Relaxed surfaces of ScBe4C2N (R3m)

Miller indices refer to the conventional cell with roughly a = 3.1 Å, c = 46.0 Å. A slab's termination, or an adsorbate's site, needn't be the most stable one. Unless it was free, the lattice is the bulk crystal's, which may come from another functional.

A (01-18) slab (40 Be, 20 C, 10 N and 10 Sc atoms), relaxed in r2SCAN with the first 28 atoms held:
80
Lattice="3.0967 0 0 0 16.8956 0 0 0 26.6918" pbc="T T F"
Be 0 13.929 11.217
C 0 5.837 11.383
Be 1.548 16.562 11.46
Be 0 2.302 11.705
Be 1.548 4.944 11.953
Be 0 12.044 12.309
Be 1.548 14.68 12.554
Be 0 0.418 12.798
N 1.548 11.2 12.902
Be 1.548 3.05 13.041
Sc 0 9.414 13.054
C 0 13.705 13.085
C 1.548 16.339 13.329
N 1.548 8.016 13.388
C 0 2.075 13.572
Sc 0 6.273 13.56
Be 1.548 12.794 13.646
C 1.548 4.702 13.813
Be 0 15.427 13.89
Be 1.548 1.167 14.134
Be 0 3.809 14.382
Be 1.548 10.909 14.739
Be 0 13.544 14.984
Be 1.548 16.178 15.228
N 0 10.065 15.331
Be 0 1.914 15.47
Sc 1.548 8.279 15.484
C 1.548 12.57 15.515
Be 0 14.285 7.76
Be 1.548 0.045 7.858
Be 0 2.664 8.092
N 1.548 13.491 8.09
Sc 0 11.717 8.231
Be 1.548 5.277 8.319
C 0 15.974 8.255
N 1.548 10.343 8.43
C 1.548 1.707 8.476
Sc 0 8.563 8.636
C 0 4.342 8.706
Be 1.548 15.114 8.838
C 1.548 7.006 8.869
Be 0 0.804 9.045
Be 1.548 3.426 9.28
Be 0 6.112 9.462
Be 1.548 13.18 9.892
Be 0 15.816 10.17
Be 1.548 1.548 10.395
N 0 12.322 10.421
Be 0 4.185 10.626
Sc 1.548 10.531 10.607
C 1.548 14.83 10.671
C 0 0.57 10.908
N 0 9.131 10.867
C 1.548 3.205 11.143
Sc 1.548 7.399 11.118
C 0 15.199 15.731
N 0 6.867 15.839
C 1.548 0.933 15.986
Sc 1.548 5.146 16.061
Be 0 11.65 16.066
C 0 3.549 16.282
Be 1.548 14.287 16.288
Be 0 0.029 16.536
Be 1.548 2.669 16.841
Be 0 9.726 17.144
Be 1.548 12.407 17.413
N 1.548 8.984 17.639
Be 0 15.04 17.637
Be 1.548 0.766 17.905
C 0 11.455 17.933
Sc 0 7.107 17.983
C 1.548 14.076 18.17
N 1.548 5.72 18.265
Be 1.548 10.526 18.277
C 0 16.682 18.409
Sc 0 3.999 18.525
Be 0 13.17 18.562
C 1.548 2.381 18.74
Be 1.548 15.792 18.803
Be 0 1.534 19.043

A (11-20) slab (56 Be, 28 C, 14 N and 14 Sc atoms), relaxed in r2SCAN:
112
Lattice="5.3636 0 0 1.7879 15.3075 0 0 0 24.1901" pbc="T T F"
Sc 1.802 10.976 7.344
C 3.565 9.676 7.393
N 5.269 12.692 7.397
Sc 3.62 13.835 7.427
Be 3.656 7.923 7.526
Be 5.267 1.735 7.628
C 3.566 2.35 7.616
Be 1.893 3.055 7.614
Be 3.467 4.156 7.613
C 1.788 4.812 7.588
Be 5.464 5.505 7.601
Be 1.674 6.616 7.582
C 5.361 7.254 7.575
Be 5.22 9.027 7.596
N 5.325 0.085 7.689
Be 3.735 0.615 7.769
Sc 4.465 11.144 8.778
N 2.695 12.559 8.786
Sc 6.26 13.713 8.826
C 6.273 9.784 8.879
C 0.903 2.359 9.034
C 4.467 4.818 9.02
C 2.678 7.296 8.983
Be 6.278 7.937 9.033
Be 2.696 9.198 8.97
N 4.45 15.258 8.994
Be 0.858 0.493 9.057
Be 2.647 1.751 9.083
Be 4.466 2.991 9.086
Be 0.897 4.221 9.068
Be 2.68 5.473 9.055
Be 4.463 6.701 9.054
Be 5.327 9.241 10.528
C 3.572 9.807 10.513
Sc 1.784 11.112 10.5
N 5.381 12.608 10.519
Sc 3.607 13.705 10.517
Be 3.63 0.458 10.592
Be 5.373 1.729 10.591
C 3.575 2.318 10.594
Be 1.796 3 10.596
Be 3.569 4.232 10.584
C 1.792 4.834 10.592
Be 5.372 5.492 10.581
Be 1.783 6.725 10.579
C 5.369 7.326 10.574
Be 3.576 8.001 10.557
N 1.812 15.297 10.602
Be 0.893 0.456 12.095
Be 2.69 1.718 12.095
C 0.905 2.337 12.095
Be 4.462 2.974 12.095
Be 0.9 4.241 12.095
C 4.472 4.829 12.095
Be 2.68 5.491 12.095
Be 4.473 6.753 12.095
C 2.688 7.333 12.095
Be 6.251 7.996 12.095
Be 2.679 9.262 12.095
C 6.261 9.814 12.095
Sc 4.472 11.129 12.095
N 2.707 12.588 12.095
Sc 6.277 13.713 12.095
N 4.487 15.25 12.095
Be 3.63 0.458 13.598
Be 5.373 1.729 13.599
C 3.575 2.318 13.596
Be 1.796 3 13.594
Be 3.569 4.232 13.606
C 1.792 4.834 13.598
Be 5.372 5.492 13.609
Be 1.783 6.725 13.611
C 5.369 7.326 13.616
Be 3.576 8.001 13.633
N 1.812 15.297 13.588
Be 5.327 9.241 13.662
C 3.572 9.807 13.677
Sc 1.784 11.112 13.69
N 5.381 12.608 13.671
Sc 3.607 13.705 13.673
Be 0.858 0.493 15.133
Be 2.647 1.751 15.107
Be 4.466 2.991 15.104
Be 0.897 4.221 15.122
Be 2.68 5.473 15.135
Be 4.463 6.701 15.136
C 0.903 2.359 15.156
C 4.467 4.818 15.17
C 2.678 7.296 15.207
Be 6.278 7.937 15.157
Be 2.696 9.198 15.22
N 4.45 15.258 15.196
C 6.273 9.784 15.311
Sc 4.465 11.144 15.412
N 2.695 12.559 15.404
Sc 6.26 13.713 15.364
Be 3.735 0.615 16.421
N 5.325 0.085 16.501
Be 5.267 1.735 16.563
C 3.566 2.35 16.574
Be 1.893 3.055 16.576
Be 3.467 4.156 16.577
C 1.788 4.812 16.602
Be 5.464 5.505 16.589
Be 1.674 6.616 16.608
C 5.361 7.254 16.615
Be 5.22 9.027 16.594
Be 3.656 7.923 16.664
C 3.565 9.676 16.797
Sc 1.802 10.976 16.846
N 5.269 12.692 16.793
Sc 3.62 13.835 16.763

A (0001) slab (8 Be, 4 C, 2 N and 2 Sc atoms), relaxed in r2SCAN with the first 6 atoms held:
16
Lattice="3.0967 0 0 -1.5483 2.6818 0 0 0 28.9626" pbc="T T F"
Be 0 1.788 12.43
C 0 0 13.015
Be 1.548 0.894 13.673
Be 0 0 14.929
C 1.548 0.894 15.497
Sc 0 1.788 16.813
Be 0 0 7.559
C 1.548 0.894 8.02
Be 0 1.788 8.655
Be 1.548 0.894 9.93
C 0 1.788 10.539
Be 0 0 11.171
N 0 0 18.333
Sc 1.548 0.894 19.44
N 0 1.788 21.083
Be 0 0 21.406

A (0 1 -1 11) slab (40 Be, 20 C, 10 N and 10 Sc atoms), relaxed in r2SCAN with the first 32 atoms held:
80
Lattice="3.0967 0 0 1.5483 18.1938 0 0 0 27.1364" pbc="T T F"
Be 1.548 1.383 11.486
Be 1.548 14.985 11.725
C 3.097 0.346 11.883
Be 3.097 10.394 11.963
Sc 3.097 7.689 12.35
Be 3.097 17.564 12.319
Sc 3.097 4.508 12.431
N 1.548 9.478 12.437
C 1.548 2.917 12.472
N 1.548 6.258 12.493
Be 1.548 12.973 12.557
Be 3.097 1.956 12.917
C 3.097 11.936 12.953
Be 3.097 15.551 13.151
Be 1.548 10.958 13.388
C 1.548 14.514 13.547
Be 1.548 18.127 13.743
Be 3.097 13.536 13.981
C 3.097 17.09 14.139
Be 1.548 8.945 14.219
Sc 1.548 6.239 14.606
Be 1.548 16.115 14.575
C 3.097 1.468 14.729
Sc 1.548 3.058 14.688
N 3.097 4.809 14.75
N 3.097 8.029 14.693
Be 3.097 11.524 14.813
Be 1.548 0.507 15.174
C 1.548 10.487 15.21
Be 1.548 14.102 15.407
Be 3.097 9.509 15.644
C 3.097 13.065 15.803
Be 3.097 12.542 7.776
N 1.548 12.295 8.059
Be 1.548 15.807 8.198
C 3.097 14.886 8.504
Be 1.548 13.859 8.723
Be 1.548 0.196 8.793
C 1.548 17.437 9.066
Be 3.097 2.792 9.377
Be 3.097 16.41 9.488
C 1.548 1.809 9.638
Be 1.548 11.807 9.658
Be 3.097 0.806 10.062
Sc 1.548 6.041 10.131
Sc 1.548 9.243 10.144
C 3.097 4.421 10.171
N 3.097 7.744 10.209
N 3.097 10.848 10.272
Be 3.097 14.385 10.27
Be 1.548 3.46 10.62
C 1.548 13.372 10.75
Be 1.548 16.982 10.908
Be 3.097 12.399 11.126
C 3.097 15.982 11.334
Be 3.097 16.669 16.007
Be 1.548 12.08 16.203
Be 3.097 7.497 16.403
C 1.548 15.633 16.4
N 1.548 6.633 16.812
Be 3.097 14.644 16.801
Sc 3.097 4.876 16.91
Sc 3.097 1.572 17.014
Be 1.548 10.062 17.062
C 3.097 18.179 17.053
N 1.548 3.402 17.217
C 3.097 9.03 17.459
Be 1.548 17.203 17.456
Be 3.097 12.623 17.638
Be 1.548 8.076 17.687
C 1.548 11.589 18.05
Be 1.548 15.156 18.249
Be 3.097 10.648 18.317
C 3.097 14.124 18.635
Be 1.548 13.189 18.904
Sc 1.548 3.026 19.288
C 1.548 16.614 19.324
Sc 3.097 18.174 19.325
N 3.097 1.743 19.36
Be 3.097 15.711 19.504
